Relaxed structures from a DFT study of Cu substituting for Al at the Σ5 (310)[001] symmetric tilt grain boundary in θ-CuAl2

They can include metastable forms and reference structures, such as a clean host or a free molecule. Learned potentials proposed many of the starting structures, and made any amorphous part.

A periodic cell (Al111Cu57), relaxed in r2SCAN with the first 28 atoms held:
168
Lattice="9.5995 0 0 -2.3999 9.4891 0 0 0 26.7024" pbc="T T T"
Cu 1.197 1.057 0
Cu 3.603 1.057 0
Cu 5.996 1.057 0
Cu 8.403 1.057 0
Al 0 3.394 0
Al 4.8 3.394 0
Al 2.4 5.23 0
Al 7.2 5.23 0
Al 0 6.384 0
Al 4.8 6.384 0
Al 2.4 8.301 0
Al 7.2 8.301 0
Al 0 8.804 1.514
Al 4.8 8.804 1.514
Al 2.4 2.554 1.641
Al 7.2 2.554 1.641
Cu -1.173 4.744 1.987
Cu 1.174 4.744 1.987
Cu 3.627 4.744 1.987
Cu 5.973 4.744 1.987
Cu -1.173 4.744 24.716
Cu 1.174 4.744 24.716
Cu 3.627 4.744 24.716
Cu 5.973 4.744 24.716
Al 2.4 2.554 25.062
Al 7.2 2.554 25.062
Al 0 8.804 25.188
Al 4.8 8.804 25.188
Al 0.001 0.728 2.249
Al 4.8 0.727 2.249
Al 7.197 6.95 2.278
Al 2.4 6.951 2.278
Al -0.003 3.116 3.525
Al 4.795 3.117 3.527
Al -0.003 6.3 3.627
Al 4.797 6.299 3.629
Cu -1.199 8.56 3.796
Cu 1.192 8.562 3.8
Cu 3.601 8.561 3.802
Cu 5.991 8.561 3.8
Al 2.399 1.309 4.086
Al 7.197 1.309 4.084
Al 2.398 4.498 4.223
Al 7.198 4.499 4.223
Al 2.387 6.932 5.401
Al 7.186 6.934 5.398
Al -0.007 0.592 5.473
Al 4.794 0.592 5.48
Cu 1.194 2.832 5.743
Cu 3.591 2.831 5.748
Cu 5.993 2.834 5.745
Cu 8.39 2.83 5.743
Al -0.013 5.078 6.021
Al 4.785 5.079 6.023
Al -0.014 8.284 6.065
Al 4.786 8.278 6.072
Al 2.386 1.198 7.31
Al 7.182 1.197 7.308
Al 2.384 4.404 7.372
Al 7.183 4.404 7.37
Cu -1.222 6.655 7.639
Cu 1.178 6.655 7.643
Cu 3.58 6.646 7.652
Cu 5.976 6.642 7.65
Al 2.38 8.89 7.906
Al 7.174 8.886 7.895
Al -0.016 2.55 7.981
Al 4.784 2.556 7.989
Al -0.028 4.987 9.153
Al 4.773 4.981 9.207
Al -0.026 8.172 9.297
Al 4.772 8.176 9.301
Cu 1.178 0.916 9.563
Cu 3.57 0.922 9.581
Cu 5.98 0.926 9.576
Cu 8.371 0.922 9.56
Al 2.384 3.184 9.764
Al 7.164 3.186 9.759
Al 2.39 6.344 9.878
Al 7.159 6.344 9.875
Al -0.029 2.527 11.087
Al 4.774 2.543 11.076
Al 7.169 8.748 11.107
Al 2.373 8.754 11.112
Cu 1.201 4.725 11.371
Cu 8.34 4.724 11.37
Cu 3.558 4.717 11.47
Cu 5.985 4.719 11.47
Al -0.03 6.909 11.733
Al 4.777 6.9 11.731
Al 2.353 0.668 11.847
Al 7.193 0.659 11.838
Al 4.779 1.11 13.355
Al -0.032 1.18 13.354
Al 2.38 3.131 13.358
Al 7.16 3.127 13.353
Cu 4.77 3.619 13.353
Al -0.032 4.254 13.354
Al 2.385 6.087 13.352
Al 7.153 6.09 13.351
Cu -1.237 8.417 13.354
Cu 1.171 8.411 13.353
Cu 3.573 8.402 13.354
Cu 5.977 8.411 13.352
Al 2.351 0.667 14.861
Al 7.191 0.656 14.868
Al -0.032 6.909 14.973
Al 4.775 6.899 14.975
Cu 3.556 4.719 15.235
Cu 5.983 4.718 15.235
Cu 1.2 4.726 15.335
Cu 8.338 4.726 15.336
Al -0.031 2.529 15.62
Al 4.771 2.543 15.631
Al 2.37 8.755 15.596
Al 7.165 8.75 15.6
Al 2.388 6.342 16.83
Al 7.156 6.343 16.833
Al 2.378 3.182 16.943
Al 7.159 3.186 16.948
Cu 1.174 0.917 17.14
Cu 3.565 0.922 17.126
Cu 5.976 0.926 17.128
Cu 8.367 0.923 17.146
Al -0.027 8.174 17.411
Al 4.774 8.178 17.405
Al 4.77 4.979 17.499
Al -0.029 4.987 17.553
Al -0.018 2.551 18.723
Al 4.784 2.556 18.715
Al 2.376 8.889 18.8
Al 7.168 8.886 18.811
Cu 3.578 6.646 19.054
Cu 5.974 6.64 19.056
Cu -1.224 6.656 19.068
Cu 1.176 6.654 19.063
Al 2.385 4.404 19.332
Al 7.184 4.403 19.334
Al 2.382 1.197 19.394
Al 7.178 1.196 19.397
Al -0.013 8.284 20.639
Al 4.788 8.278 20.633
Al -0.018 5.079 20.684
Al 4.78 5.077 20.681
Cu 1.193 2.833 20.96
Cu 3.59 2.829 20.954
Cu 5.992 2.834 20.959
Cu 8.389 2.829 20.961
Al -0.006 0.592 21.231
Al 4.797 0.591 21.223
Al 2.385 6.932 21.305
Al 7.185 6.933 21.308
Al 2.398 4.498 22.479
Al 7.199 4.499 22.48
Al 2.395 1.307 22.616
Al 7.193 1.307 22.619
Cu -1.197 8.56 22.906
Cu 1.194 8.563 22.906
Cu 3.603 8.56 22.901
Cu 5.993 8.561 22.907
Al 0 6.3 23.076
Al 4.8 6.299 23.072
Al -0.004 3.119 23.177
Al 4.796 3.12 23.175
Al 2.4 6.95 24.425
Al 7.199 6.949 24.426
Al 0.003 0.726 24.453
Al 4.802 0.726 24.453

A periodic cell (Al111Cu57), relaxed in r2SCAN with the first 28 atoms held:
168
Lattice="9.5995 0 0 -2.3999 9.4891 0 0 0 26.7024" pbc="T T T"
Cu 1.197 1.057 0
Cu 3.603 1.057 0
Cu 5.996 1.057 0
Cu 8.403 1.057 0
Al 0 3.394 0
Al 4.8 3.394 0
Al 2.4 5.23 0
Al 7.2 5.23 0
Al 0 6.384 0
Al 4.8 6.384 0
Al 2.4 8.301 0
Al 7.2 8.301 0
Al 0 8.804 1.514
Al 4.8 8.804 1.514
Al 2.4 2.554 1.641
Al 7.2 2.554 1.641
Cu -1.173 4.744 1.987
Cu 1.174 4.744 1.987
Cu 3.627 4.744 1.987
Cu 5.973 4.744 1.987
Cu -1.173 4.744 24.716
Cu 1.174 4.744 24.716
Cu 3.627 4.744 24.716
Cu 5.973 4.744 24.716
Al 2.4 2.554 25.062
Al 7.2 2.554 25.062
Al 0 8.804 25.188
Al 4.8 8.804 25.188
Al 0.002 0.73 2.248
Al 4.8 0.729 2.248
Al 2.4 6.95 2.277
Al 7.199 6.949 2.277
Al -0.003 3.118 3.525
Al 4.795 3.116 3.524
Al -0.003 6.303 3.621
Al 4.797 6.3 3.624
Cu -1.199 8.563 3.794
Cu 1.193 8.564 3.795
Cu 3.602 8.562 3.796
Cu 5.992 8.563 3.795
Al 2.397 1.311 4.082
Al 7.197 1.309 4.083
Al 2.396 4.498 4.221
Al 7.197 4.495 4.22
Al 2.387 6.936 5.39
Al 7.189 6.933 5.387
Al -0.006 0.594 5.471
Al 4.793 0.594 5.473
Cu 1.192 2.833 5.743
Cu 3.589 2.83 5.742
Cu 5.992 2.83 5.741
Cu 8.389 2.828 5.745
Al -0.014 5.079 6.009
Al 4.787 5.075 6.013
Al -0.013 8.283 6.06
Al 4.789 8.289 6.062
Al 2.385 1.196 7.309
Al 7.177 1.197 7.313
Al 2.385 4.408 7.361
Al 7.181 4.403 7.362
Cu -1.22 6.649 7.627
Cu 1.179 6.654 7.636
Cu 3.578 6.659 7.629
Cu 5.979 6.652 7.625
Al 2.375 8.897 7.904
Al 7.179 8.89 7.892
Al -0.017 2.544 7.981
Al 4.784 2.546 7.984
Al 4.774 4.986 9.139
Al -0.027 4.982 9.153
Al -0.026 8.183 9.279
Al 4.772 8.182 9.271
Cu 1.182 0.914 9.568
Cu 3.574 0.931 9.577
Cu 5.972 0.93 9.588
Cu 8.361 0.915 9.575
Al 2.388 3.168 9.747
Al 7.161 3.17 9.756
Al 7.181 6.357 9.847
Al 2.372 6.383 9.862
Al -0.025 2.515 11.055
Al 7.158 8.758 11.111
Al 4.766 2.478 11.248
Al 2.366 8.796 11.157
Cu 3.539 4.717 11.345
Cu 1.19 4.723 11.385
Cu 6 4.72 11.351
Cu 8.352 4.721 11.402
Al -0.04 6.914 11.696
Al 4.765 6.942 11.695
Al 2.398 0.651 11.858
Al 7.119 0.699 11.882
Cu 4.644 1.109 13.353
Al -0.02 1.174 13.354
Al 2.549 3.067 13.355
Al 7.023 3.11 13.352
Al -0.012 4.01 13.353
Al 4.767 4.538 13.353
Al 2.332 6.064 13.351
Al 7.192 6.091 13.352
Cu 1.157 8.339 13.352
Cu -1.246 8.414 13.353
Cu 3.554 8.39 13.354
Cu 5.958 8.441 13.353
Al 7.116 0.695 14.825
Al 2.395 0.646 14.85
Al -0.044 6.913 15.008
Al 4.764 6.941 15.012
Cu 1.188 4.723 15.321
Cu 8.348 4.721 15.302
Cu 3.535 4.72 15.36
Cu 5.997 4.718 15.355
Al 4.761 2.478 15.458
Al 2.36 8.796 15.55
Al 7.153 8.756 15.596
Al -0.029 2.517 15.653
Al 2.368 6.381 16.846
Al 7.177 6.354 16.859
Al 2.382 3.166 16.959
Al 7.154 3.17 16.953
Cu 1.177 0.912 17.136
Cu 3.569 0.931 17.129
Cu 5.967 0.929 17.115
Cu 8.357 0.915 17.131
Al -0.027 8.182 17.425
Al 4.772 8.183 17.436
Al -0.031 4.981 17.553
Al 4.77 4.985 17.567
Al -0.02 2.543 18.723
Al 4.78 2.546 18.719
Al 2.37 8.896 18.801
Al 7.172 8.888 18.813
Cu -1.222 6.65 19.078
Cu 5.976 6.65 19.081
Cu 1.176 6.651 19.07
Cu 3.576 6.659 19.077
Al 2.386 4.407 19.343
Al 7.183 4.404 19.344
Al 2.381 1.194 19.396
Al 7.173 1.195 19.392
Al -0.012 8.283 20.644
Al 4.788 8.287 20.642
Al -0.019 5.077 20.695
Al 4.781 5.074 20.692
Cu 1.191 2.833 20.96
Cu 3.588 2.827 20.961
Cu 5.991 2.83 20.962
Cu 8.388 2.825 20.959
Al -0.003 0.593 21.232
Al 4.794 0.593 21.23
Al 2.384 6.934 21.316
Al 7.187 6.93 21.318
Al 2.396 4.497 22.481
Al 7.198 4.494 22.483
Al 2.393 1.308 22.62
Al 7.193 1.307 22.619
Cu -1.197 8.562 22.908
Cu 1.194 8.563 22.911
Cu 3.603 8.56 22.907
Cu 5.993 8.563 22.91
Al 0.001 6.302 23.079
Al 4.801 6.301 23.078
Al -0.004 3.12 23.178
Al 4.795 3.119 23.178
Al 2.4 6.948 24.427
Al 7.198 6.948 24.427
Al 0.002 0.729 24.454
Al 4.802 0.726 24.454

A periodic cell (Al111Cu57), relaxed in r2SCAN with the first 28 atoms held:
168
Lattice="9.5995 0 0 -2.3999 9.4891 0 0 0 26.7024" pbc="T T T"
Cu 1.197 1.057 0
Cu 3.603 1.057 0
Cu 5.996 1.057 0
Cu 8.403 1.057 0
Al 0 3.394 0
Al 4.8 3.394 0
Al 2.4 5.23 0
Al 7.2 5.23 0
Al 0 6.384 0
Al 4.8 6.384 0
Al 2.4 8.301 0
Al 7.2 8.301 0
Al 0 8.804 1.514
Al 4.8 8.804 1.514
Al 2.4 2.554 1.641
Al 7.2 2.554 1.641
Cu -1.173 4.744 1.987
Cu 1.174 4.744 1.987
Cu 3.627 4.744 1.987
Cu 5.973 4.744 1.987
Cu -1.173 4.744 24.716
Cu 1.174 4.744 24.716
Cu 3.627 4.744 24.716
Cu 5.973 4.744 24.716
Al 2.4 2.554 25.062
Al 7.2 2.554 25.062
Al 0 8.804 25.188
Al 4.8 8.804 25.188
Al 0.001 0.727 2.247
Al 4.8 0.727 2.246
Al 2.399 6.949 2.276
Al 7.2 6.95 2.275
Al -0.005 3.115 3.521
Al 4.796 3.116 3.521
Al -0.003 6.301 3.622
Al 4.797 6.301 3.622
Cu -1.199 8.562 3.794
Cu 1.192 8.562 3.795
Cu 3.601 8.562 3.794
Cu 5.992 8.562 3.795
Al 2.398 1.309 4.079
Al 7.198 1.309 4.082
Al 2.398 4.498 4.218
Al 7.197 4.5 4.219
Al 2.387 6.936 5.387
Al 7.186 6.934 5.392
Al -0.007 0.595 5.467
Al 4.794 0.594 5.468
Cu 1.192 2.832 5.736
Cu 3.591 2.83 5.737
Cu 5.993 2.833 5.738
Cu 8.389 2.832 5.74
Al -0.017 5.079 6.012
Al 4.787 5.079 6.011
Al -0.014 8.284 6.06
Al 4.787 8.284 6.06
Al 2.383 1.2 7.302
Al 7.183 1.196 7.3
Al 2.384 4.408 7.348
Al 7.182 4.408 7.363
Cu -1.222 6.655 7.633
Cu 1.177 6.651 7.626
Cu 3.579 6.655 7.627
Cu 5.977 6.655 7.637
Al 2.376 8.888 7.894
Al 7.178 8.89 7.889
Al -0.016 2.548 7.974
Al 4.783 2.549 7.975
Al -0.037 4.987 9.148
Al 4.78 4.984 9.148
Al -0.027 8.167 9.294
Al 4.772 8.169 9.298
Cu 1.182 0.914 9.565
Cu 3.566 0.917 9.563
Cu 5.981 0.918 9.559
Cu 8.368 0.917 9.561
Al 2.374 3.18 9.728
Al 7.171 3.184 9.752
Al 2.374 6.38 9.845
Al 7.173 6.353 9.868
Al -0.025 2.528 11.053
Al 4.768 2.528 11.052
Al 2.357 8.779 11.12
Al 7.186 8.767 11.118
Cu 1.194 4.741 11.342
Cu 3.544 4.74 11.343
Cu 5.99 4.718 11.422
Cu 8.348 4.716 11.417
Al -0.023 6.91 11.736
Al 4.768 6.911 11.732
Al 7.175 0.689 11.846
Al 2.375 0.765 11.873
Al -0.009 1.187 13.354
Al 4.759 1.183 13.354
Cu 2.359 2.995 13.391
Al 7.167 3.134 13.357
Al 0.083 4.084 13.352
Al 4.646 4.073 13.353
Al 2.369 5.998 13.351
Al 7.167 6.096 13.351
Cu -1.226 8.426 13.353
Cu 1.177 8.417 13.352
Cu 3.564 8.418 13.353
Cu 5.972 8.431 13.352
Al 2.371 0.748 14.842
Al 7.173 0.685 14.861
Al -0.024 6.909 14.971
Al 4.767 6.91 14.973
Cu 5.988 4.718 15.284
Cu 8.346 4.716 15.287
Cu 1.193 4.738 15.362
Cu 3.541 4.74 15.362
Al 2.355 8.78 15.587
Al 7.18 8.769 15.588
Al -0.025 2.527 15.652
Al 4.763 2.528 15.653
Al 7.169 6.35 16.838
Al 2.37 6.378 16.86
Al 2.369 3.176 16.979
Al 7.167 3.183 16.954
Cu 1.177 0.912 17.141
Cu 3.563 0.916 17.145
Cu 5.978 0.918 17.144
Cu 8.364 0.917 17.145
Al -0.026 8.167 17.412
Al 4.773 8.169 17.406
Al -0.039 4.986 17.556
Al 4.776 4.983 17.557
Al -0.017 2.549 18.729
Al 4.782 2.549 18.729
Al 2.371 8.887 18.812
Al 7.173 8.887 18.815
Cu 1.174 6.648 19.079
Cu -1.224 6.654 19.072
Cu 3.576 6.656 19.078
Cu 5.974 6.652 19.069
Al 7.183 4.407 19.341
Al 2.38 1.196 19.404
Al 7.18 1.195 19.406
Al 2.385 4.407 19.355
Al -0.014 8.283 20.644
Al 4.788 8.283 20.645
Al -0.022 5.077 20.692
Al 4.782 5.078 20.694
Cu 1.191 2.832 20.968
Cu 3.59 2.828 20.967
Cu 5.992 2.834 20.965
Cu 8.388 2.83 20.963
Al -0.005 0.594 21.236
Al 4.795 0.594 21.235
Al 2.386 6.934 21.318
Al 7.184 6.933 21.314
Al 2.399 4.497 22.484
Al 7.197 4.499 22.484
Al 2.393 1.306 22.624
Al 7.194 1.307 22.621
Cu -1.197 8.56 22.908
Cu 1.193 8.562 22.911
Cu 3.603 8.561 22.908
Cu 5.993 8.562 22.911
Al 0 6.301 23.08
Al 4.801 6.301 23.079
Al -0.005 3.119 23.181
Al 4.797 3.119 23.181
Al 2.4 6.948 24.427
Al 7.199 6.948 24.428
Al 0.002 0.727 24.455
Al 4.802 0.726 24.456

A periodic cell (Al111Cu57), relaxed in r2SCAN with the first 28 atoms held:
168
Lattice="9.5995 0 0 -2.3999 9.4891 0 0 0 26.7024" pbc="T T T"
Cu 1.197 1.057 0
Cu 3.603 1.057 0
Cu 5.996 1.057 0
Cu 8.403 1.057 0
Al 0 3.394 0
Al 4.8 3.394 0
Al 2.4 5.23 0
Al 7.2 5.23 0
Al 0 6.384 0
Al 4.8 6.384 0
Al 2.4 8.301 0
Al 7.2 8.301 0
Al 0 8.804 1.514
Al 4.8 8.804 1.514
Al 2.4 2.554 1.641
Al 7.2 2.554 1.641
Cu -1.173 4.744 1.987
Cu 1.174 4.744 1.987
Cu 3.627 4.744 1.987
Cu 5.973 4.744 1.987
Cu -1.173 4.744 24.716
Cu 1.174 4.744 24.716
Cu 3.627 4.744 24.716
Cu 5.973 4.744 24.716
Al 2.4 2.554 25.062
Al 7.2 2.554 25.062
Al 0 8.804 25.188
Al 4.8 8.804 25.188
Al 0.001 0.731 2.248
Al 4.8 0.731 2.248
Al 2.399 6.949 2.276
Al 7.197 6.949 2.277
Al -0.005 3.117 3.529
Al 4.795 3.118 3.532
Al -0.003 6.303 3.618
Al 4.796 6.299 3.626
Cu -1.199 8.563 3.793
Cu 1.191 8.564 3.793
Cu 3.601 8.561 3.794
Cu 5.991 8.563 3.795
Al 2.397 1.312 4.084
Al 7.195 1.311 4.084
Al 2.397 4.493 4.223
Al 7.196 4.494 4.223
Al 2.387 6.932 5.386
Al 7.187 6.933 5.385
Al -0.008 0.596 5.468
Al 4.792 0.593 5.469
Cu 1.193 2.831 5.746
Cu 8.386 2.829 5.748
Cu 3.591 2.828 5.756
Cu 5.989 2.83 5.753
Al -0.015 5.074 6.009
Al 4.784 5.071 6.017
Al -0.011 8.283 6.058
Al 4.785 8.282 6.061
Al 2.385 1.195 7.311
Al 7.179 1.196 7.312
Al 2.385 4.386 7.392
Al 7.178 4.387 7.393
Cu -1.223 6.649 7.619
Cu 1.179 6.645 7.622
Cu 3.581 6.642 7.628
Cu 5.976 6.643 7.627
Al 2.38 8.882 7.888
Al 7.176 8.888 7.89
Al 4.783 2.535 8.016
Al -0.017 2.551 7.983
Al -0.029 4.982 9.136
Al 4.775 4.981 9.183
Al -0.026 8.175 9.271
Al 4.774 8.181 9.275
Cu 1.18 0.927 9.56
Cu 3.575 0.899 9.566
Cu 5.975 0.902 9.567
Cu 8.371 0.932 9.56
Al 2.458 3.156 9.806
Al 7.091 3.157 9.803
Al 2.376 6.365 9.837
Al 7.173 6.37 9.837
Cu 4.768 2.549 11.095
Al -0.029 2.552 11.086
Al 2.374 8.762 11.103
Al 7.173 8.758 11.101
Cu 1.202 4.743 11.349
Cu 8.339 4.74 11.348
Cu 3.549 4.781 11.402
Cu 5.995 4.781 11.4
Al -0.025 6.942 11.712
Al 4.773 6.948 11.718
Al 2.371 0.705 11.819
Al 7.181 0.693 11.818
Al 4.779 1.209 13.246
Al -0.027 1.183 13.339
Al 2.281 3.125 13.323
Al 7.262 3.119 13.326
Al 4.772 4.026 13.303
Al 2.391 6.114 13.349
Cu -1.232 8.438 13.343
Cu 3.571 8.448 13.348
Cu 1.175 8.457 13.34
Al -0.03 4.431 13.352
Al 7.147 6.105 13.351
Cu 5.976 8.433 13.35
Al 2.369 0.702 14.845
Al 7.177 0.698 14.851
Al 4.768 6.931 14.983
Al -0.024 6.952 14.98
Cu 3.551 4.728 15.28
Cu 5.987 4.729 15.283
Cu 1.202 4.755 15.351
Cu 8.337 4.755 15.352
Al 4.773 2.51 15.601
Al -0.031 2.55 15.59
Al 2.37 8.781 15.574
Al 7.169 8.767 15.591
Al 2.386 6.378 16.848
Al 7.16 6.37 16.856
Al 2.378 3.188 16.951
Al 7.162 3.191 16.956
Cu 1.174 0.933 17.129
Cu 3.566 0.927 17.126
Cu 5.979 0.928 17.128
Cu 8.37 0.936 17.134
Al -0.028 8.186 17.424
Al 4.778 8.184 17.413
Al 4.771 4.989 17.533
Al -0.03 4.999 17.567
Al -0.017 2.558 18.722
Al 4.785 2.558 18.717
Al 2.378 8.895 18.803
Al 7.169 8.897 18.807
Cu -1.222 6.666 19.08
Cu 1.177 6.661 19.074
Cu 3.579 6.656 19.069
Cu 5.975 6.652 19.071
Al 2.386 4.411 19.34
Al 7.186 4.414 19.343
Al 2.38 1.203 19.393
Al 7.184 1.202 19.395
Al -0.011 8.293 20.644
Al 4.789 8.288 20.639
Al -0.017 5.083 20.692
Al 4.783 5.082 20.692
Cu 1.193 2.836 20.96
Cu 3.591 2.831 20.955
Cu 5.993 2.836 20.959
Cu 8.39 2.833 20.961
Al -0.005 0.597 21.231
Al 4.798 0.595 21.227
Al 2.386 6.936 21.314
Al 7.185 6.937 21.315
Al 2.398 4.499 22.481
Al 7.199 4.5 22.482
Al 2.396 1.31 22.616
Al 7.194 1.311 22.619
Cu -1.197 8.564 22.908
Cu 1.194 8.566 22.909
Cu 3.603 8.564 22.905
Cu 5.994 8.566 22.909
Al 0.001 6.303 23.079
Al 4.801 6.304 23.079
Al -0.003 3.121 23.177
Al 4.796 3.121 23.175
Al 7.199 6.949 24.425
Al 2.399 6.95 24.426
Al 0.003 0.729 24.454
Al 4.801 0.729 24.453

A periodic cell (Al111Cu57), relaxed in r2SCAN with the first 28 atoms held:
168
Lattice="9.5995 0 0 -2.3999 9.4891 0 0 0 26.7024" pbc="T T T"
Cu 1.197 1.057 0
Cu 3.603 1.057 0
Cu 5.996 1.057 0
Cu 8.403 1.057 0
Al 0 3.394 0
Al 4.8 3.394 0
Al 2.4 5.23 0
Al 7.2 5.23 0
Al 0 6.384 0
Al 4.8 6.384 0
Al 2.4 8.301 0
Al 7.2 8.301 0
Al 0 8.804 1.514
Al 4.8 8.804 1.514
Al 2.4 2.554 1.641
Al 7.2 2.554 1.641
Cu -1.173 4.744 1.987
Cu 1.174 4.744 1.987
Cu 3.627 4.744 1.987
Cu 5.973 4.744 1.987
Cu -1.173 4.744 24.716
Cu 1.174 4.744 24.716
Cu 3.627 4.744 24.716
Cu 5.973 4.744 24.716
Al 2.4 2.554 25.062
Al 7.2 2.554 25.062
Al 0 8.804 25.188
Al 4.8 8.804 25.188
Al 0.001 0.733 2.248
Al 4.801 0.732 2.245
Al 2.398 6.951 2.276
Al 7.199 6.952 2.275
Al -0.006 3.12 3.521
Al 4.796 3.119 3.518
Al -0.004 6.308 3.619
Al 4.798 6.307 3.617
Cu -1.2 8.567 3.793
Cu 1.192 8.569 3.791
Cu 3.601 8.568 3.791
Cu 5.992 8.567 3.794
Al 2.395 1.315 4.082
Al 7.199 1.314 4.081
Al 2.398 4.508 4.213
Al 7.197 4.509 4.216
Al 2.386 6.948 5.386
Al 7.188 6.942 5.395
Al -0.007 0.604 5.468
Al 4.793 0.605 5.463
Cu 1.189 2.847 5.734
Cu 3.592 2.842 5.732
Cu 5.994 2.844 5.734
Cu 8.386 2.845 5.739
Al -0.026 5.1 6.013
Al 4.795 5.095 6.004
Al -0.016 8.297 6.057
Al 4.789 8.293 6.057
Al 2.381 1.209 7.292
Al 7.182 1.201 7.292
Al 2.382 4.461 7.291
Al 7.183 4.427 7.354
Cu 1.172 6.683 7.634
Cu 3.581 6.673 7.618
Cu 5.978 6.662 7.638
Cu -1.221 6.677 7.653
Al 2.381 8.902 7.891
Al 7.171 8.901 7.896
Al -0.022 2.563 7.968
Al 4.786 2.555 7.964
Al 4.787 4.999 9.146
Al -0.045 5.006 9.151
Al -0.028 8.212 9.303
Al 4.772 8.171 9.3
Cu 3.572 0.949 9.55
Cu 5.985 0.915 9.553
Cu 8.361 0.919 9.555
Cu 1.176 0.951 9.552
Al 2.371 3.221 9.615
Al 7.172 3.213 9.73
Al 2.386 6.374 9.836
Al 7.16 6.353 9.887
Al -0.096 2.541 11.013
Al 4.839 2.534 11.017
Al 2.362 8.746 11.111
Al 7.18 8.753 11.112
Cu 1.189 4.738 11.336
Cu 3.546 4.718 11.331
Cu 5.985 4.708 11.45
Cu 8.352 4.72 11.452
Cu 2.378 0.112 11.644
Al 4.764 6.903 11.733
Al -0.023 6.902 11.753
Al 7.169 0.677 11.857
Al 2.37 2.552 12.35
Al 0.093 1.109 13.305
Al 4.644 1.096 13.297
Al 7.165 3.142 13.316
Al 0.168 3.962 13.367
Al 4.567 3.977 13.363
Al 2.372 5.971 13.386
Al 7.15 6.074 13.358
Cu -1.244 8.321 13.42
Cu 1.193 8.296 13.423
Cu 3.567 8.406 13.358
Cu 5.968 8.425 13.354
Al 7.169 0.711 14.831
Al 2.369 0.58 14.878
Al -0.047 6.871 15.046
Al 4.781 6.897 14.982
Cu 5.982 4.681 15.259
Cu 8.347 4.666 15.26
Cu 1.183 4.735 15.396
Cu 3.551 4.749 15.389
Al -0.014 2.479 15.64
Al 4.751 2.482 15.627
Al 2.39 8.742 15.609
Al 7.142 8.727 15.611
Al 7.169 6.303 16.843
Al 7.165 3.161 16.936
Al 2.366 6.355 16.893
Al 2.369 3.162 16.972
Cu 5.976 0.906 17.132
Cu 8.363 0.9 17.138
Cu 1.175 0.89 17.152
Cu 3.563 0.898 17.151
Al -0.028 8.161 17.449
Al 4.772 8.156 17.421
Al -0.046 4.97 17.566
Al 4.78 4.97 17.562
Al -0.016 2.529 18.728
Al 4.779 2.534 18.728
Al 2.376 8.875 18.819
Al 7.166 8.873 18.826
Cu -1.227 6.635 19.08
Cu 1.173 6.637 19.104
Cu 3.576 6.644 19.096
Cu 5.972 6.635 19.072
Al 7.18 4.386 19.328
Al 2.38 1.187 19.408
Al 7.178 1.185 19.398
Al 2.382 4.392 19.356
Al 4.789 8.277 20.646
Al -0.026 5.062 20.701
Al 4.783 5.064 20.697
Al -0.017 8.274 20.651
Cu 1.189 2.821 20.97
Cu 3.589 2.818 20.968
Cu 5.992 2.823 20.963
Cu 8.386 2.817 20.961
Al -0.006 0.584 21.237
Al 4.794 0.587 21.238
Al 2.385 6.928 21.331
Al 7.182 6.923 21.318
Al 2.398 4.487 22.485
Al 7.197 4.489 22.484
Al 2.392 1.3 22.626
Al 7.194 1.302 22.623
Cu -1.199 8.554 22.913
Cu 1.193 8.559 22.916
Cu 3.602 8.557 22.91
Cu 5.992 8.557 22.912
Al -0.002 6.299 23.084
Al 4.801 6.298 23.081
Al -0.006 3.115 23.183
Al 4.797 3.115 23.181
Al 2.401 6.946 24.43
Al 7.197 6.946 24.432
Al 0.001 0.724 24.455
Al 4.802 0.726 24.457
